Relaxed structures: In0.875Ga0.125As/In0.1875Al0.8125As0.4375Sb0.5625 on In0.84Al0.16As(001)

Each layer is strained to the substrate's lattice, and an alloy is one quasirandom cell.

Bulk In0.875Ga0.125As, strained in its (001) plane (16 As, 2 Ga and 14 In atoms), relaxed in r2SCAN+rVV10:
32
Lattice="8.5122 0 0 0 8.5122 0 0 0 12.0927" pbc="T T T"
Ga 4.279 4.274 0.727
In 8.497 4.276 0.728
In 4.274 8.494 0.727
In 8.494 8.489 0.726
As 2.229 4.27 2.148
As 6.288 4.256 2.178
As 2.127 8.505 2.237
As 6.384 0.002 2.268
In 2.147 2.152 3.75
In 2.146 6.365 3.743
In 6.366 6.363 3.75
In 6.367 2.151 3.758
As 4.266 2.128 5.32
As 8.503 2.138 5.291
As 0 6.375 5.261
As 4.255 6.385 5.29
In 4.277 4.275 6.831
In 8.49 4.274 6.824
In 4.275 8.494 6.838
In 8.489 8.493 6.832
As 2.135 0.001 8.344
As 2.127 4.256 8.313
As 6.384 4.353 8.403
As 6.37 8.41 8.433
In 2.151 2.147 9.854
In 6.364 2.143 9.853
In 2.146 6.367 9.854
Ga 6.364 6.361 9.856
As 8.413 6.382 11.25
As 0.002 2.127 11.337
As 4.351 6.288 11.338
As 4.259 2.226 11.424

Bulk In0.1875Al0.8125As0.4375Sb0.5625, strained in its (001) plane (13 Al, 7 As, 3 In and 9 Sb atoms), relaxed in r2SCAN+rVV10:
32
Lattice="8.5122 0 0 0 8.5122 0 0 0 12.0024" pbc="T T T"
In 8.494 4.161 0.654
Al 0.082 0.086 0.794
Al 4.263 4.285 0.789
Al 4.14 8.507 0.916
As 2.085 0.042 2.302
Sb 6.398 0.02 2.289
Sb 2.158 4.236 2.389
Sb 6.345 4.233 2.416
Al 6.493 6.439 3.849
Al 2.036 6.533 3.76
Al 2.134 1.994 3.859
Al 6.368 2.062 3.946
As 0.014 1.98 5.209
As 0.02 6.543 5.204
As 4.236 2.041 5.285
Sb 4.254 6.427 5.277
Al 4.268 4.124 6.635
In 8.51 4.265 6.552
Al 8.508 0.004 6.724
Al 4.271 0.086 6.819
As 2.115 8.471 8.076
As 6.408 0.039 8.16
Sb 2.192 4.308 8.202
Sb 6.335 4.216 8.287
Al 2.155 6.537 9.597
Al 6.359 6.542 9.629
In 2.059 2.005 9.728
Al 6.472 1.964 9.744
Sb 0.019 6.516 11.145
As 8.434 1.963 11.227
Sb 4.236 6.46 11.244
Sb 4.332 2.079 11.331

A superlattice of the two layers (20 Al, 35 As, 3 Ga, 25 In and 13 Sb atoms), relaxed in r2SCAN:
96
Lattice="8.5122 0 0 0 8.5122 0 0 0 36.1394" pbc="T T T"
In 0.037 4.239 0.631
In 0.01 0.029 0.654
Ga 4.211 4.169 0.689
In 4.24 0.09 0.756
As 6.298 4.229 2.068
As 6.409 0.023 2.21
As 2.207 4.213 2.155
As 2.096 0.035 2.251
In 6.389 2.163 3.719
In 6.365 6.347 3.661
In 2.14 6.359 3.697
In 2.119 2.147 3.805
As 4.265 6.38 5.237
As 8.498 6.367 5.214
As 4.288 2.127 5.3
As 8.476 2.137 5.318
In 4.283 4.279 6.809
In 8.483 4.29 6.815
In 4.283 8.483 6.813
In 8.48 8.47 6.822
As 2.128 4.258 8.298
As 2.138 8.506 8.333
As 6.383 4.355 8.396
As 6.367 8.399 8.429
In 6.371 2.14 9.845
In 2.147 2.148 9.852
In 2.143 6.359 9.855
Ga 6.368 6.354 9.856
As 4.359 6.272 11.328
As 8.408 6.376 11.264
As 8.51 2.125 11.355
As 4.267 2.235 11.421
Ga 4.299 4.278 12.839
In 4.282 8.483 12.784
In 8.485 8.482 12.844
In 8.475 4.276 12.853
As 2.236 4.287 14.236
As 2.156 8.48 14.306
As 6.28 4.264 14.353
As 6.354 8.502 14.373
In 2.189 2.143 15.778
In 6.33 2.114 15.9
In 2.171 6.366 15.854
In 6.342 6.397 15.927
As 0.048 2.03 17.307
As 0.032 6.466 17.387
As 4.21 2.127 17.486
As 4.222 6.385 17.517
Al 0.118 0.026 18.761
Al 4.141 0.007 18.827
In 0.019 4.212 18.774
Al 4.234 4.249 18.817
Sb 6.399 0.033 20.227
As 2.117 0.025 20.282
Sb 6.319 4.222 20.437
Sb 2.192 4.239 20.478
Al 6.474 6.46 21.823
Al 2.062 6.552 21.789
Al 2.141 1.965 21.868
Al 6.372 2.042 21.941
As 0.014 1.971 23.212
As 0.009 6.55 23.188
As 4.245 2.029 23.297
Sb 4.271 6.436 23.306
Al 4.274 4.119 24.649
In 8.506 4.268 24.551
Al 8.504 0 24.725
Al 4.277 0.089 24.841
As 2.111 8.472 26.081
As 6.414 0.042 26.171
Sb 2.189 4.31 26.215
Sb 6.339 4.215 26.307
Al 2.152 6.549 27.61
Al 6.362 6.553 27.641
In 2.058 1.998 27.746
Al 6.476 1.955 27.76
Sb 0.016 6.542 29.165
As 8.43 1.942 29.252
Sb 4.338 2.06 29.35
Sb 4.238 6.49 29.252
In 8.484 4.165 30.629
Al 4.264 4.297 30.756
Al 0.068 0.088 30.863
Al 4.147 8.508 30.979
Sb 2.16 4.245 32.333
Sb 6.392 0.022 32.405
As 2.084 0.051 32.372
Sb 6.335 4.256 32.38
Al 2.027 6.487 33.766
Al 2.14 2.068 33.871
Al 6.493 6.384 33.917
Al 6.347 2.149 33.978
As 0.017 2.125 35.193
As 0.046 6.403 35.24
As 4.218 2.195 35.31
Sb 4.218 6.328 35.298
